Relaxed structures: P41212 SiO2(001) on F-43m AlP(100)

5 cells of SiO2(001) on 8 of AlP(100), with [2-10] along [001]; the film is strained by −1.4% and −1.4% in the plane and −0.1% along its normal. The learned potential PET-MAD placed the film on the substrate, for up to three pairs of terminations. DFT then relaxed up to 6 Å on each side of the interface, with the rest of the substrate held and the rest of the film rigid, and the same atoms of each slab alone.

The strained slab of P41212 SiO2(001) alone (110 O and 55 Si atoms), relaxed in r2SCAN+rVV10:
165
Lattice="7.7267 7.7267 0 -7.7267 7.7267 0 0 0 33.6" pbc="T T F"
O 0.482 13.349 7.185
O 2.053 2.76 7.422
Si 0.819 12.694 8.505
O -3.618 9.012 8.569
Si -5.22 9.631 8.588
O 2.454 12.141 8.69
O -1.878 6.806 8.929
O 4.47 10.142 8.944
O 1.21 7.606 8.959
O 0.044 11.283 8.972
O -6.002 8.252 9.061
O 2.961 5.345 9.152
Si 2.515 6.874 9.18
Si -2.482 8.284 9.328
Si 3.592 11.428 9.44
O 3.774 7.676 9.836
O 0.71 13.634 9.907
O -1.321 9.165 9.972
O 2.552 2.775 10.061
O -3.078 4.657 10.217
Si -6.753 7.459 10.203
Si 4.181 9.161 10.208
Si -0.698 10.657 10.211
Si -2.235 6.011 10.296
Si 2.524 4.327 10.365
O -0.373 0.513 10.704
O -3.294 7.273 10.714
O 2.905 10.262 10.674
O -1.948 11.536 10.726
O 1.103 4.98 10.844
O -1.148 6 11.458
O 5.128 9.231 11.478
O 0.36 10.543 11.473
O -5.827 7.515 11.583
O 3.477 4.637 11.653
Si -1.064 1.217 11.959
Si 0.379 5.824 11.996
Si -4.318 7.532 12.023
Si 1.859 10.579 11.979
Si -2.708 12.105 12.011
O -0.44 2.646 12.399
O 5.682 5.787 12.426
O 1.044 7.249 12.419
O -3.733 8.945 12.472
O 2.453 11.989 12.461
O -4.059 6.43 13.173
O 2.071 9.524 13.168
O 6.629 8.037 13.296
O -2.585 11.11 13.289
O 0.357 4.967 13.363
Si 0.149 3.409 13.699
Si -4.487 4.955 13.699
Si 6.33 6.5 13.699
Si 1.694 8.045 13.699
Si -2.942 9.591 13.699
O 1.536 2.711 14.127
O -3.1 4.257 14.127
O 3.082 7.347 14.127
O -1.554 8.893 14.127
O -0.009 13.529 14.127
O -0.826 3.35 14.983
O 5.355 6.441 14.983
O 0.719 7.986 14.983
O -3.917 9.532 14.983
O 2.264 12.622 14.983
Si -2.355 3.628 15.411
Si 3.827 6.718 15.411
Si -0.81 8.264 15.411
Si -5.446 9.809 15.411
Si 0.736 12.9 15.411
O 3.128 5.331 15.836
O -1.508 6.876 15.836
O -6.144 8.421 15.836
O 4.673 9.967 15.836
O 0.037 11.512 15.836
O 2.221 3.058 16.695
O -2.415 4.603 16.695
O 3.766 7.694 16.695
O -0.87 9.239 16.695
O 0.675 13.875 16.695
Si 2.502 4.586 17.123
Si -2.134 6.131 17.123
Si -6.77 7.677 17.123
Si 4.047 9.222 17.123
Si -0.589 10.767 17.123
O -0.43 0.65 17.551
O 1.115 5.286 17.551
O -3.52 6.832 17.551
O 2.661 9.922 17.551
O -1.975 11.468 17.551
O 3.477 4.644 18.407
O -1.159 6.19 18.407
O -5.795 7.735 18.407
O 5.022 9.28 18.407
O 0.386 10.825 18.407
Si -1.176 1.276 18.836
Si 0.369 5.912 18.836
Si -4.267 7.457 18.836
Si 1.915 10.548 18.836
Si -2.721 12.093 18.836
O -0.48 2.664 19.265
O 5.702 5.755 19.265
O 1.065 7.3 19.265
O -3.57 8.846 19.265
O 2.611 11.936 19.265
O 0.431 4.937 20.12
O -4.205 6.482 20.12
O 6.612 8.027 20.12
O 1.976 9.573 20.12
O -2.66 11.118 20.12
Si 0.149 3.409 20.55
Si -4.487 4.955 20.55
Si 6.33 6.5 20.55
Si 1.694 8.045 20.55
Si -2.942 9.591 20.55
O 1.536 2.711 20.977
O -3.1 4.257 20.977
O 3.082 7.347 20.977
O -1.554 8.893 20.977
O -0.009 13.529 20.977
O -0.82 3.363 21.841
O 5.361 6.453 21.841
O 0.725 7.999 21.841
O -3.911 9.544 21.841
O 2.27 12.635 21.841
Si -2.355 3.628 22.261
Si 3.827 6.719 22.261
Si -0.809 8.264 22.261
Si -5.445 9.81 22.261
Si 0.736 12.9 22.261
O 3.14 5.332 22.704
O -1.496 6.877 22.704
O -6.132 8.423 22.704
O 4.685 9.968 22.704
O 0.049 11.513 22.704
O 2.206 3.065 23.538
O -2.43 4.611 23.538
O 3.752 7.701 23.538
O -0.884 9.247 23.538
O 0.661 13.883 23.538
Si 2.505 4.59 23.985
Si -2.131 6.135 23.985
Si -6.767 7.681 23.985
Si 4.051 9.226 23.985
Si -0.585 10.771 23.985
O -0.397 0.714 24.42
O 1.148 5.35 24.42
O -3.488 6.895 24.42
O 2.693 9.986 24.42
O -1.943 11.531 24.42
O 3.498 4.534 25.263
O -1.138 6.08 25.263
O -5.774 7.625 25.263
O 5.043 9.17 25.263
O 0.407 10.716 25.263
Si 0.042 5.031 25.554
Si -4.594 6.576 25.554
Si 6.223 8.122 25.554
Si 1.587 9.667 25.554
Si -3.049 11.212 25.554
O 0.073 3.859 26.504
O -4.563 5.404 26.504
O 6.254 6.95 26.504
O 1.618 8.495 26.504
O -3.018 10.04 26.504
